Relaxed crystal structures

Sc4Sn3O12 (P-1), relaxed in r2SCAN:
{"group": "P-1", "cell": {"a": 6.055, "b": 6.269, "c": 6.089, "alpha": 99.05, "beta": 99.16, "gamma": 100.25}, "sites": [["Sn", "1a", 0, 0, 0], ["Sn", "2i", 0.6026, 0.3283, 0.148], ["Sc", "2i", 0.1336, 0.6118, 0.3158], ["Sc", "2i", 0.3026, 0.1327, 0.603], ["O", "2i", 0.3242, 0.1121, 0.9515], ["O", "2i", 0.9296, 0.3113, 0.0947], ["O", "2i", 0.0801, 0.9387, 0.3178], ["O", "2i", 0.5818, 0.1766, 0.4163], ["O", "2i", 0.4117, 0.5734, 0.173], ["O", "2i", 0.1867, 0.4217, 0.5782]]}

Ga4Hf3O12 (C2/m), relaxed in r2SCAN:
{"group": "C2/m", "cell": {"a": 14.313, "b": 3.146, "c": 10.782, "beta": 109.18}, "sites": [["Hf", "2a", 0, 0, 0], ["Hf", "4i", 0.5699, 0, 0.7222], ["Ga", "4i", 0.8484, 0, 0.521], ["Ga", "4i", 0.2951, 0, 0.7802], ["O", "4i", 0.8567, 0, 0.8577], ["O", "4i", 0.5386, 0, 0.9027], ["O", "4i", 0.9736, 0, 0.6597], ["O", "4i", 0.1706, 0, 0.7948], ["O", "4i", 0.6183, 0, 0.5647], ["O", "4i", 0.291, 0, 0.6061]]}

Dy4Sn3O12 (P-1), relaxed in r2SCAN:
{"group": "P-1", "cell": {"a": 6.338, "b": 6.591, "c": 6.235, "alpha": 97.51, "beta": 100.04, "gamma": 100.67}, "sites": [["Sn", "1a", 0, 0, 0], ["Sn", "2i", 0.598, 0.3339, 0.1526], ["Dy", "2i", 0.1297, 0.6116, 0.2998], ["Dy", "2i", 0.3024, 0.1335, 0.6132], ["O", "2i", 0.3207, 0.1262, 0.9795], ["O", "2i", 0.9085, 0.2957, 0.0824], ["O", "2i", 0.063, 0.9424, 0.3118], ["O", "2i", 0.5863, 0.1805, 0.4155], ["O", "2i", 0.4209, 0.5726, 0.1644], ["O", "2i", 0.1931, 0.4349, 0.5909]]}

Sc4Sn3O12 (P-1), relaxed in r2SCAN:
{"group": "P-1", "cell": {"a": 7.953, "b": 7.94, "c": 7.898, "alpha": 73.24, "beta": 72.08, "gamma": 72.19}, "sites": [["Sn", "2i", 0.7474, 0.7475, 0.7446], ["Sn", "2i", 0.1912, 0.45, 0.6486], ["Sn", "2i", 0.6521, 0.1845, 0.4557], ["Sc", "2i", 0.463, 0.6441, 0.1558], ["Sc", "2i", 0.3361, 0.0214, 0.8706], ["Sc", "2i", 0.8647, 0.3296, 0.0265], ["Sc", "2i", 0.029, 0.8627, 0.324], ["O", "2i", 0.5992, 0.842, 0.9738], ["O", "2i", 0.986, 0.6001, 0.8237], ["O", "2i", 0.8268, 0.9851, 0.6034], ["O", "2i", 0.8779, 0.6723, 0.5026], ["O", "2i", 0.5054, 0.8755, 0.6686], ["O", "2i", 0.6632, 0.519, 0.8985], ["O", "2i", 0.2494, 0.6557, 0.4317], ["O", "2i", 0.4363, 0.2483, 0.6633], ["O", "2i", 0.6574, 0.4295, 0.2589], ["O", "2i", 0.2318, 0.8358, 0.0857], ["O", "2i", 0.0973, 0.2363, 0.8454], ["O", "2i", 0.8469, 0.0913, 0.2379]]}

Al4Si3O12 (I222), relaxed in r2SCANh:
{"group": "I222", "cell": {"a": 15.804, "b": 7.9, "c": 5.464}, "sites": [["Si", "2a", 0, 0, 0], ["Si", "2b", 0.5, 0, 0], ["Si", "8k", 0.1633, 0.3622, 0.253], ["Al", "8k", 0.0793, 0.7395, 0.243], ["Al", "4e", 0.1755, 0, 0], ["Al", "4f", 0.1664, 0, 0.5], ["O", "4g", 0, 0.2142, 0], ["O", "4h", 0, 0.2905, 0.5], ["O", "8k", 0.0874, 0.9768, 0.2312], ["O", "8k", 0.0848, 0.5034, 0.2664], ["O", "8k", 0.1592, 0.7624, 0.5106], ["O", "8k", 0.1617, 0.7531, 0.9901], ["O", "8k", 0.2499, 0.4781, 0.2489]]}

Al4Si3O12 (Cmcm), relaxed in r2SCANh:
{"group": "Cmcm", "cell": {"a": 16.366, "b": 7.75, "c": 5.462}, "sites": [["Si", "4c", 0, 0.1249, 0.25], ["Si", "8g", 0.1667, 0.3671, 0.25], ["Al", "8g", 0.0854, 0.7238, 0.25], ["Al", "8e", 0.1719, 0, 0], ["O", "8f", 0, 0.2308, -0.0099], ["O", "8g", 0.0855, 0.9969, 0.25], ["O", "8g", 0.0948, 0.501, 0.25], ["O", "16h", 0.1608, 0.2386, 0.0104], ["O", "8g", 0.2545, 0.4745, 0.25]]}

Al4Ge3O12 (I222), relaxed in r2SCAN:
{"group": "I222", "cell": {"a": 16.319, "b": 8.144, "c": 5.569}, "sites": [["Ge", "2a", 0, 0, 0], ["Ge", "2b", 0.5, 0, 0], ["Ge", "8k", 0.1652, 0.362, 0.2514], ["Al", "8k", 0.0797, 0.7432, 0.2445], ["Al", "4e", 0.1741, 0, 0], ["Al", "4f", 0.1654, 0, 0.5], ["O", "4g", 0, 0.2217, 0], ["O", "4h", 0, 0.2819, 0.5], ["O", "8k", 0.0895, 0.9753, 0.2349], ["O", "8k", 0.0855, 0.5131, 0.2593], ["O", "8k", 0.1589, 0.7684, 0.4997], ["O", "8k", 0.1622, 0.7617, 0.0017], ["O", "8k", 0.254, 0.4874, 0.248]]}

Al4Ge3O12 (P21212), relaxed in r2SCANh:
{"group": "P2_12_12", "cell": {"a": 8.115, "b": 5.557, "c": 8.135}, "sites": [["Ge", "2a", 0, 0, 1.0034], ["Ge", "4c", 0.362, 0.2521, 0.3294], ["Al", "4c", 0.7421, 0.2406, 0.1592], ["Al", "2a", 0, 0, 0.3498], ["Al", "2b", 0, 0.5, 0.331], ["O", "4c", 0.2196, 0.0142, 0.0024], ["O", "4c", 0.9742, 0.234, 0.1808], ["O", "4c", 0.5112, 0.2598, 0.1682], ["O", "4c", 0.768, 0.4997, 0.3166], ["O", "4c", 0.7607, 0.0017, 0.3254], ["O", "4c", 0.4876, 0.248, 0.5067]]}

Al4Si3O12 (C2/c), relaxed in r2SCAN:
{"group": "C2/c", "cell": {"a": 5.548, "b": 16.023, "c": 7.893, "beta": 89.1}, "sites": [["Si", "4e", 0, 0.2533, 0.25], ["Si", "8f", 0.2562, 0.413, 0.6122], ["Al", "8f", 0.2413, 0.3366, 0.9862], ["Al", "4e", 0, 0.4289, 0.25], ["Al", "4e", 0, 0.9166, 0.25], ["O", "8f", 0.9682, 0.2495, 0.4611], ["O", "8f", 0.2285, 0.3425, 0.2306], ["O", "8f", 0.268, 0.3342, 0.7475], ["O", "8f", 0.5079, 0.4104, 0.0125], ["O", "8f", 0.9861, 0.4129, 0.0004], ["O", "8f", 0.255, 0.4987, 0.7282]]}

Al4Ge3O12 (P21212), relaxed in r2SCAN:
{"group": "P2_12_12", "cell": {"a": 8.139, "b": 5.573, "c": 8.161}, "sites": [["Ge", "2a", 0, 0, 0.0034], ["Ge", "4c", 0.362, 0.2521, 0.3294], ["Al", "4c", 0.7421, 0.2405, 0.1593], ["Al", "2a", 0, 0, 0.3499], ["Al", "2b", 0, 0.5, 0.3313], ["O", "4c", 0.2197, 0.0143, 0.0024], ["O", "4c", 0.974, 0.2342, 0.1811], ["O", "4c", 0.5113, 0.2592, 0.168], ["O", "4c", 0.768, 0.4994, 0.3167], ["O", "4c", 0.7607, 0.0019, 0.3256], ["O", "4c", 0.4879, 0.2479, 0.5068]]}

Al4Ge3O12 (P2/m), relaxed in r2SCAN:
{"group": "P2/m", "cell": {"a": 13.446, "b": 2.895, "c": 9.942, "beta": 108.1}, "sites": [["Ge", "1a", 0, 0, 0], ["Ge", "1e", 0.5, 0.5, 0], ["Ge", "2n", 0.9244, 0.5, 0.2696], ["Ge", "2m", 0.848, 0, 0.5344], ["Al", "2n", 0.7766, 0.5, 0.7894], ["Al", "2m", 0.5717, 0, 0.7447], ["Al", "2m", 0.7235, 0, 0.0583], ["Al", "2n", 0.6246, 0.5, 0.4742], ["O", "2n", 0.908, 0.5, 0.9278], ["O", "2m", 0.9563, 0, 0.1681], ["O", "2m", 0.8863, 0, 0.3657], ["O", "2n", 0.7849, 0.5, 0.1399], ["O", "2n", 0.9398, 0.5, 0.6017], ["O", "2n", 0.7528, 0.5, 0.4585], ["O", "2m", 0.8048, 0, 0.6916], ["O", "2m", 0.7201, 0, 0.8778], ["O", "2n", 0.6275, 0.5, 0.656], ["O", "2n", 0.5392, 0.5, 0.8388], ["O", "2m", 0.5957, 0, 0.0707], ["O", "2m", 0.5592, 0, 0.3978]]}

Al4Ge3O12 (C2/c), relaxed in r2SCAN:
{"group": "C2/c", "cell": {"a": 5.656, "b": 16.533, "c": 8.086, "beta": 89.44}, "sites": [["Ge", "4e", 0, 0.253, 0.25], ["Ge", "8f", 0.2545, 0.415, 0.6122], ["Al", "8f", 0.2434, 0.3362, 0.9908], ["Al", "4e", 0, 0.4266, 0.25], ["Al", "4e", 0, 0.916, 0.25], ["O", "8f", 0.9652, 0.2496, 0.4696], ["O", "8f", 0.2321, 0.3442, 0.2293], ["O", "8f", 0.2624, 0.3348, 0.7575], ["O", "8f", 0.4979, 0.4101, 0.0179], ["O", "8f", 0.9985, 0.4131, 0.0088], ["O", "8f", 0.2542, 0.5032, 0.737]]}
